Relaxed structures: amorphous Si36Ge6Sb6Te52

A learned potential made each cell by melting and quenching, and DFT then relaxed it at 0 K.

A cell of the glass, with its volume free (6 Ge, 6 Sb, 36 Si and 52 Te atoms), relaxed in r2SCAN+rVV10:
100
Lattice="14.7568 0 0 0 14.7568 0 0 0 14.7568" pbc="T T T"
Si 6.072 6.055 0.172
Te 2.598 12.708 0.209
Te 0.444 1.26 0.269
Te 8.381 6.965 0.446
Te 11.722 3.805 0.485
Te 10.628 14.646 0.699
Te 11.145 9.645 0.773
Te 14.079 7.029 1.202
Te 6.019 13.041 1.372
Ge 12.998 14.028 1.86
Te 7.86 2.209 2.049
Ge 10.011 5.307 2.043
Si 11.583 7.326 1.989
Te 2.884 4.764 2.094
Te 0.176 10.483 2.131
Si 5.08 6.001 2.294
Si 1.023 0.23 2.515
Te 4.825 8.517 2.473
Si 9.222 0.197 2.73
Si 12.543 10.407 2.833
Te 3.303 1.148 3.174
Si 7.781 13.138 3.18
Te 8.604 10.705 3.393
Te 13.724 1.336 3.539
Ge 4.556 13.663 3.455
Te 11.899 12.52 3.946
Sb 0.61 12.676 3.942
Te 3.215 11.624 4.201
Te 6.547 5.587 4.275
Te 11.917 8.412 4.29
Te 14.422 4.741 4.527
Si 2.142 5.28 4.456
Sb 6.716 2.767 4.56
Te 10.21 0.663 5.004
Te 10.838 4.716 4.959
Te 2.248 7.716 5.12
Te 6.499 13.92 5.218
Si 9.207 2.938 5.46
Si 8.492 10.096 5.825
Te 3.262 3.742 6.152
Sb 14.463 7.22 6.259
Te 8.985 7.651 6.322
Te 0.151 10.422 6.305
Te 1.718 0.127 6.409
Te 6.051 10.175 6.496
Sb 0.657 2.949 6.905
Te 11.486 13.036 7.525
Si 6.894 8.085 7.692
Ge 10.045 10.686 7.712
Sb 12.163 2.402 7.805
Si 9.494 2.769 7.761
Te 5.284 6.179 8.04
Si 13.94 11.91 7.979
Si 0.68 13.721 8.34
Te 0.64 5.647 8.547
Te 5.421 1.144 8.614
Te 11.752 8.859 8.583
Te 9.338 5.04 8.887
Si 7.889 1.711 9.24
Te 7.19 12.727 9.165
Sb 12.731 4.965 9.277
Te 2.884 12.7 9.335
Si 7.171 8.912 9.826
Si 8.698 10.703 9.754
Si 13.127 10.657 9.759
Si 12.372 0.937 9.974
Te 1.121 2.306 10.029
Si 11.003 13.822 9.962
Si 14.551 0.131 10.123
Te 4.787 9.673 10.192
Si 6.2 5.492 10.299
Si 8.73 14.512 10.285
Si 7.761 3.742 10.402
Si 4.303 14.705 10.696
Te 0.375 9.509 10.783
Si 13.91 3.616 11.187
Si 11.83 12 11.22
Si 1.549 11.674 11.355
Si 5.951 13.156 11.431
Te 7.758 7.159 11.493
Te 4.223 4.9 11.696
Te 9.837 10.657 11.999
Si 0.321 13.56 12.013
Te 12.175 2.08 12.22
Ge 3.244 1.578 12.328
Si 5.222 11.06 12.255
Te 11.877 7.201 12.603
Te 7.78 14.437 12.644
Te 8.318 3.758 12.831
Te 0.429 4.792 12.979
Si 3.05 11.082 13.092
Te 13.068 12.695 13.311
Si 1.876 14.627 13.438
Si 5.843 4.127 13.51
Te 2.707 8.645 13.671
Te 6.746 9.974 13.927
Ge 13.441 9.035 14.014
Si 13.039 5.578 14.119
Te 4.917 1.969 14.433
Si 5.037 8.233 14.713

A cell of the glass, with its volume free (6 Ge, 6 Sb, 36 Si and 52 Te atoms), relaxed in r2SCAN+rVV10:
100
Lattice="14.7404 0 0 0 14.7404 0 0 0 14.7404" pbc="T T T"
Si 13.82 5.546 0.018
Si 11.695 11.2 0.012
Te 12.877 13.472 0.051
Si 10.654 14.715 0.21
Te 5.233 7.699 0.53
Te 2.917 9.623 0.911
Si 9.013 13.387 1.256
Te 11.023 2.12 1.473
Te 1.664 2.525 1.521
Si 9.863 11.173 1.488
Te 10.372 6.969 1.556
Te 0.182 10.5 1.621
Sb 8.3 2.565 1.981
Te 1.723 6.851 2.366
Te 13.336 4.767 2.506
Si 4.316 6.668 2.602
Te 5.032 4.209 2.739
Te 1.844 13.464 2.825
Si 1.1 4.496 2.984
Sb 8.395 0.016 3.406
Ge 13.937 13.023 3.405
Te 5.557 0.135 3.492
Si 1.233 1.017 3.497
Te 12.819 8.76 3.888
Sb 10.076 9.958 3.865
Ge 11.492 6.384 3.992
Te 13.491 1.123 4.054
Te 7.564 7.101 4.187
Te 6.731 11.304 4.449
Si 6.67 4.735 4.632
Te 8.779 3.371 4.697
Si 4.102 7.447 4.832
Te 2.651 9.518 5.013
Si 1.631 4.097 5.234
Te 11.091 12.284 5.205
Si 5.692 13.399 5.5
Te 2.492 1.721 5.552
Si 3.298 5.588 6.009
Si 6.055 7.849 6.076
Te 14.731 12.877 6.143
Te 14.12 4.507 6.341
Ge 10.009 7.595 6.35
Si 13.505 8.996 6.365
Si 6.575 10.046 6.626
Te 3.516 12.792 6.564
Ge 13.949 0.833 6.78
Sb 5.365 4.215 6.837
Si 1.091 8.66 6.828
Si 12.912 11.284 6.793
Te 11.11 0.839 7.129
Te 7.008 14.504 7.396
Si 2.187 6.74 7.682
Si 6.515 6.328 7.813
Te 12.179 7.595 7.929
Te 8.752 9.749 7.888
Sb 9.755 12.585 7.909
Te 8.967 5.737 7.982
Ge 4.9 11.113 8.041
Si 0.684 5.166 8.432
Te 0.997 10.297 8.765
Te 1.925 3.05 8.972
Te 12.111 11.605 9.14
Si 5.998 12.962 9.189
Si 3.379 9.799 9.438
Si 10.838 1.788 9.46
Te 12.151 3.93 9.54
Si 3.371 7.439 9.593
Si 5.584 6.799 9.913
Te 8.466 2.522 9.994
Te 0.354 13.669 10.175
Te 14.451 6.379 10.408
Te 4.393 14.72 10.355
Te 7.963 12.052 10.555
Si 3.041 4.203 10.933
Te 11.769 0.167 11.207
Te 5.502 4.583 11.218
Te 6.451 8.695 11.219
Si 2.049 6.334 11.31
Si 2.355 13.132 11.317
Te 3.773 10.977 11.62
Si 11.42 4.391 11.961
Te 7.778 14.415 12.134
Te 11.082 6.926 12.311
Si 9.429 3.128 12.366
Te 14.567 9.764 12.466
Te 2.421 2.449 12.683
Te 10.237 10.743 12.731
Si 10.021 0.856 12.849
Si 4.07 0.583 12.927
Ge 2.236 8.752 13.165
Te 13.344 3.507 13.362
Te 8.026 4.412 13.859
Te 2.53 13.607 13.855
Te 1.536 6.157 14.016
Si 7.227 13.468 14.484
Te 5.953 0.984 14.618
Si 12.253 7.329 14.559
Si 13.353 9.531 14.642
Sb 8.372 9.654 14.617
Te 6.027 11.315 14.603

A cell of the glass, with its volume free (6 Ge, 6 Sb, 36 Si and 52 Te atoms), relaxed in r2SCAN+rVV10:
100
Lattice="14.91 0 0 0 14.91 0 0 0 14.91" pbc="T T T"
Te 13.131 1.457 0.204
Si 12.464 3.927 0.229
Sb 12.318 8.019 0.308
Te 2.478 2.141 0.384
Te 14.696 11.528 0.61
Te 9.105 2.541 0.751
Te 14.769 4.686 0.827
Si 3.649 12.952 0.778
Te 6.026 12.129 0.885
Te 10.791 13.305 0.907
Te 5.435 8.336 1.026
Sb 5.255 5.501 1.082
Si 14.599 7.191 1.186
Si 2.995 8.924 1.344
Si 2.183 11.188 1.415
Te 9.393 6.331 1.716
Si 10.767 4.162 1.827
Te 1.111 0.379 2.083
Te 12.028 9.533 2.628
Si 3.413 14.418 2.575
Te 5.272 1.195 2.737
Te 3.144 5.18 2.9
Si 2.613 7.609 3.24
Te 0.136 7.838 3.603
Si 10.406 7.845 3.568
Ge 7.397 6.372 3.821
Te 1.499 11.488 3.869
Te 13.241 14.23 3.884
Te 8.242 8.966 4.032
Si 11.34 3.973 4.117
Te 13.819 3.37 4.325
Te 8.738 0.419 4.461
Si 3.142 13.242 4.561
Te 11.464 12.392 4.89
Te 4.141 8.678 4.964
Si 5.019 1.473 5.248
Si 10.9 6.109 5.166
Si 9.997 2.44 5.297
Te 5.414 12.402 5.374
Te 5.993 3.758 5.618
Si 8.706 5.874 5.952
Te 2.704 1.964 6.123
Si 14.51 14.708 6.082
Si 1.961 14.47 6.206
Si 13.721 1.979 6.465
Si 8.368 3.632 6.489
Te 13.097 6.358 6.545
Si 5.8 14.602 6.573
Te 2.428 5.514 6.721
Si 11.467 1.388 6.79
Si 8.061 0.104 6.93
Si 11.336 13.924 6.875
Si 2.788 7.976 6.979
Te 0.657 9.355 7.274
Te 7.121 7.251 7.414
Te 10.786 9.422 7.766
Te 9.272 13.11 8.091
Te 13.527 13.478 8.069
Si 8.385 2.1 8.255
Ge 0.305 5.493 8.311
Te 2.381 13.42 8.468
Te 14.777 2.836 8.587
Si 11.982 7.369 8.575
Si 4.743 14.264 8.629
Si 8.927 8.11 8.923
Te 4.238 8.692 8.944
Te 10.777 2.033 9.138
Te 6.079 12.278 9.482
Te 10.135 5.978 9.566
Si 0.487 9.059 9.785
Si 7.052 2.337 10.201
Si 5.035 0.972 10.295
Sb 6.229 4.836 10.59
Te 13.467 7.55 10.609
Te 2.385 7.55 10.595
Te 3.045 2.508 10.713
Te 7.985 9.365 10.841
Te 0.217 11.289 10.77
Ge 6.541 12.843 12.02
Ge 8.393 1.615 12.118
Te 11.756 11.011 12.214
Te 9.128 13.334 12.153
Si 4.737 3.583 12.257
Si 5.042 14.699 12.346
Ge 10.081 8.658 12.43
Te 3.218 11.222 12.534
Te 0.84 14.224 12.682
Te 11.507 4.596 12.908
Te 7.64 5.714 12.897
Sb 0.523 2.028 13.256
Si 9.131 3.678 13.259
Sb 14.074 9.746 13.384
Sb 5.872 10.638 13.382
Si 3.186 13.613 13.435
Te 6.086 1.745 13.658
Te 3.446 5.088 13.731
Ge 10.608 0.403 14.009
Si 10.064 11.799 13.962
Te 1.566 7.86 14.494
Te 8.9 9.749 14.695

A cell of the glass, with its volume free (6 Ge, 6 Sb, 36 Si and 52 Te atoms), relaxed in r2SCAN+rVV10:
100
Lattice="14.8257 0 0 0 14.8257 0 0 0 14.8257" pbc="T T T"
Ge 11.01 3.27 0.047
Te 3.494 1.883 0.076
Sb 6.791 7.535 0.126
Sb 10.242 9.971 0.172
Te 1.038 7.646 0.329
Si 10.288 0.054 0.384
Si 1.618 5.219 0.918
Te 12.139 11.965 0.886
Si 9.928 5.197 0.987
Te 7.081 11.683 0.981
Sb 4.186 11.872 1.224
Te 12.228 1.363 1.341
Te 0.906 12.653 1.455
Si 11.281 6.988 1.556
Te 14.218 4.243 1.771
Te 4.444 9.234 2.281
Si 1.98 8.693 2.398
Te 6.114 0.818 2.461
Te 3.572 4.986 2.585
Te 9.756 8.662 2.689
Te 9.75 13.913 2.718
Si 7.292 13.407 2.782
Si 12.761 5.931 3.019
Si 0.945 10.686 3.024
Te 2.055 1.278 3.24
Te 8.792 4.618 3.158
Te 13.38 9.98 3.514
Si 4.149 12.717 3.786
Si 4.216 0.23 4.04
Si 11.07 4.769 4.295
Si 13.855 7.588 4.288
Si 2.481 3.522 4.393
Te 1.517 7.336 4.492
Ge 14.275 1.653 4.561
Te 11.526 2.256 4.631
Te 6.418 12.271 4.879
Te 2.214 11.613 5.045
Te 0.343 3.957 5.67
Te 6.109 4.887 6.062
Si 4.035 3.411 6.183
Ge 11.58 9.892 6.199
Te 10.922 12.939 6.297
Si 10.758 5.716 6.432
Te 8.743 7.257 6.397
Te 4.504 0.927 6.459
Te 12.804 7.269 6.646
Te 14.594 0.021 6.73
Te 8.614 1.333 6.682
Te 4.407 8.403 7.007
Si 11.058 2.004 7.113
Ge 0.744 8.71 7.591
Si 12.286 14.814 7.608
Si 9.802 9.112 7.809
Te 13.667 10.692 7.823
Si 4.962 6.133 7.974
Te 7.781 10.705 8.041
Si 11.204 4.148 8.206
Te 3.026 4.495 8.264
Si 9.507 12.532 8.361
Te 3.27 12.008 8.569
Si 2.801 9.517 8.694
Si 8.702 14.752 8.746
Te 6.276 14.604 9.468
Ge 14.775 7.494 9.667
Te 9.236 3.844 9.84
Te 14.498 2.905 9.924
Sb 12.991 5.302 9.895
Te 6.622 6.539 9.883
Si 12.294 10.13 9.941
Si 12.284 14.108 9.889
Te 10.592 8.23 10.039
Si 11.051 12.133 10.068
Si 9.458 1.385 10.498
Te 14.476 13.142 10.642
Si 3.299 8.797 10.887
Si 3.786 12.442 11.01
Te 1.991 6.645 11.136
Sb 6.39 12.326 11.249
Te 2.87 14.803 11.211
Si 7.318 1.189 11.527
Te 14.015 9.289 11.528
Si 11.429 0.7 11.557
Si 5.327 7.852 11.627
Te 5.753 3.132 11.655
Si 13.183 2.207 11.98
Te 9.832 12.136 12.279
Te 2.749 10.684 12.523
Si 4.51 1.18 12.739
Te 7.057 9.351 12.739
Te 12.236 4.383 12.85
Si 13.74 13.502 13.115
Si 11.386 13.901 13.316
Te 6.437 14.313 13.378
Te 14.809 0.997 13.525
Sb 1.898 3.775 13.597
Te 4.591 6.403 13.578
Te 8.496 5.594 13.801
Te 12.182 8.044 14.299
Ge 14.348 11.384 14.27
Te 8.741 1.941 14.42

A cell of the glass, with its volume free (6 Ge, 6 Sb, 36 Si and 52 Te atoms), relaxed in r2SCAN+rVV10:
100
Lattice="14.9404 0 0 0 14.9404 0 0 0 14.9404" pbc="T T T"
Te 3.891 4.615 0.003
Te 4.984 13.496 0.177
Si 12.156 3.172 0.336
Te 11.15 0.845 0.428
Te 13.751 6.493 0.362
Te 7.5 6.562 0.484
Si 11.227 6.858 0.649
Si 3.958 11.351 1.04
Sb 14.571 2.699 1.264
Si 8.172 4.218 1.271
Si 10.555 4.641 1.272
Te 5.907 9.811 1.264
Si 5.32 5.862 1.631
Ge 2.682 3.203 1.909
Te 4.23 7.908 2.624
Te 10.96 8.516 2.603
Te 2.096 14.304 2.555
Te 10.284 12.322 2.652
Si 6.449 4.281 2.998
Te 13.179 0.836 3.09
Te 5.019 2.144 3.053
Te 14.252 11.52 3.169
Te 8.283 0.75 3.534
Sb 3.006 11.814 3.461
Te 2.352 5.403 3.565
Te 13.668 5.296 3.71
Sb 11.04 4.227 3.811
Ge 10.697 14.551 3.915
Ge 11.881 10.987 4.192
Te 5.658 12.515 4.22
Si 10.363 6.683 4.319
Sb 0.007 13.953 4.427
Te 7.96 7.34 4.744
Ge 3.335 1.918 5.2
Si 6.899 5.098 5.158
Si 3.147 4.371 5.74
Si 7.76 1.301 5.908
Si 13.632 6.076 6.1
Te 0.31 8.038 6.177
Te 4.589 8.236 6.29
Te 8.104 10.828 6.299
Ge 10.904 14.001 6.338
Te 8.483 3.649 6.523
Si 4.986 5.635 6.458
Si 11.736 11.781 6.578
Si 5.307 13.41 6.556
Te 11.312 6.892 6.661
Te 5.32 1.063 6.936
Te 12.638 0.83 7.149
Si 8.85 14.701 7.319
Te 14.14 11.879 7.391
Te 3.352 12.103 7.505
Si 1.751 4.83 7.606
Si 7.378 12.877 7.553
Te 14.232 4.239 7.771
Sb 10.268 10.103 7.97
Si 1.442 7.066 8.198
Si 14.006 14.175 8.511
Te 1.26 0.539 8.592
Si 3.454 8.149 8.564
Si 5.166 5.04 8.759
Te 7.22 8.291 9.291
Te 9.531 0.983 9.427
Te 3.105 3.693 9.424
Ge 2.587 13.498 9.626
Te 7.172 3.997 9.808
Si 5.07 7.09 9.798
Si 7.526 12.585 9.854
Te 9.883 11.803 10.2
Te 10.418 6.407 10.342
Si 0.565 7.785 10.283
Te 13.355 9.098 10.466
Te 2.501 9.535 10.517
Si 7.787 14.706 10.788
Te 0.587 12.06 10.941
Te 13.317 13.817 10.917
Te 5.555 0.952 10.974
Te 5.648 11.544 11.22
Si 4.332 13.701 11.321
Si 8.257 7.273 11.377
Te 14.085 2.27 11.943
Te 0.762 5.852 11.907
Si 12.002 7.529 11.923
Te 10.007 3.414 12.192
Te 4.608 6.965 12.221
Sb 6.87 5.271 12.415
Si 13.371 5.908 12.87
Si 12.395 3.747 13.037
Te 8.652 9.168 12.996
Te 8.831 14.113 12.987
Te 2.465 1.372 13.353
Si 3.229 13.932 13.373
Si 1.326 12.574 13.518
Si 9.339 1.518 13.772
Si 10.94 8.494 13.795
Si 0.017 1.165 14.062
Te 14.242 13.672 14.496
Te 2.036 10.395 14.552
Te 12.1 10.407 14.719
Te 7.199 2.299 14.833

A cell of the glass, with its volume free (6 Ge, 6 Sb, 36 Si and 52 Te atoms), relaxed in r2SCAN+rVV10:
100
Lattice="14.8324 0 0 0 14.8324 0 0 0 14.8324" pbc="T T T"
Te 7.18 12.131 0.062
Te 5.988 4.893 0.246
Te 1.824 11.305 0.243
Te 5.025 8.828 0.34
Si 0.114 2.95 0.502
Si 0.442 13.447 0.534
Ge 11.037 11.913 0.632
Si 9.198 13.435 0.642
Te 9.709 3.622 0.728
Te 3.514 0.748 0.973
Si 12.991 13.275 1.167
Ge 11.885 0.57 1.403
Te 2.015 4.413 1.376
Te 14.811 7.344 2.166
Ge 10.818 9.941 2.179
Si 1.589 14.594 2.324
Ge 6.327 10.835 2.359
Sb 13.222 2.579 2.468
Te 9.65 0.032 2.719
Si 1.851 10.797 2.717
Te 5.09 13.154 3.174
Te 10.338 6.704 3.346
Si 14.831 9.495 3.446
Si 12.779 10.569 3.474
Si 0.456 1.492 3.58
Si 2.625 12.841 3.587
Si 1.468 3.619 3.73
Te 4.948 4.891 3.689
Te 3.729 9.372 3.73
Te 13.406 13.019 3.662
Te 9.005 11.07 3.939
Sb 14.393 5.46 4.309
Te 9.358 4.447 4.722
Si 3.396 3.561 5.117
Te 6.906 7.889 5.057
Si 10.879 7.832 5.538
Si 12 9.894 5.54
Te 4.365 1.238 5.7
Si 0.636 9.1 5.682
Sb 6.757 5.229 5.841
Te 1.456 6.753 5.891
Si 2.683 10.158 5.931
Te 14.826 1.028 6.08
Si 10.293 11.355 6.1
Te 2.065 12.621 6.063
Te 12.341 2.261 6.163
Te 8.122 0.869 6.299
Si 8.837 8.174 6.667
Te 12.332 6.591 7.15
Ge 10.597 0.521 7.176
Te 11.786 13.103 7.231
Te 13.775 10.008 7.324
Te 2.891 4.269 7.525
Te 4.09 8.965 7.698
Sb 10.525 4.622 7.825
Te 5.351 12.762 7.827
Te 8.88 10.355 7.917
Si 4.062 2.105 8.078
Te 8.413 6.45 8.49
Si 7.598 1.055 8.788
Te 6.12 3.018 9.291
Te 0.703 7.223 9.314
Te 2.537 0.644 9.438
Si 2.388 9.073 9.597
Te 14.447 3.308 9.681
Si 6.346 14.12 9.66
Te 9.939 1.33 9.893
Te 1.615 11.432 9.977
Ge 4.206 11.99 10.139
Te 12.182 4.843 10.315
Te 4.808 6.325 10.573
Te 7.997 12.596 10.814
Te 11.153 7.971 10.904
Te 7.551 9.1 11.146
Sb 4.356 14.455 11.335
Si 3.593 8.372 11.468
Te 11.86 12.684 11.508
Si 9.777 14.139 11.602
Si 0.313 6.739 11.738
Si 0.42 4.36 11.848
Te 8.551 4.96 11.764
Si 6.8 6.765 12.02
Sb 5.143 10.353 12.269
Si 13.054 7.514 12.54
Te 12.514 1.875 12.604
Te 2.638 3.392 12.627
Si 9.725 9.163 12.688
Te 0.841 14.372 13.017
Te 2.031 7.702 13.341
Si 11.187 10.976 13.287
Te 7.002 1.35 13.458
Si 13.748 3.877 13.564
Si 9.231 0.197 13.713
Te 13.355 9.724 13.766
Si 7.851 3.711 13.879
Si 1.684 1.601 14.224
Te 12.357 5.835 14.296
Si 6.675 7.194 14.303
Si 10.85 1.692 14.43
Te 9.073 7.945 14.828
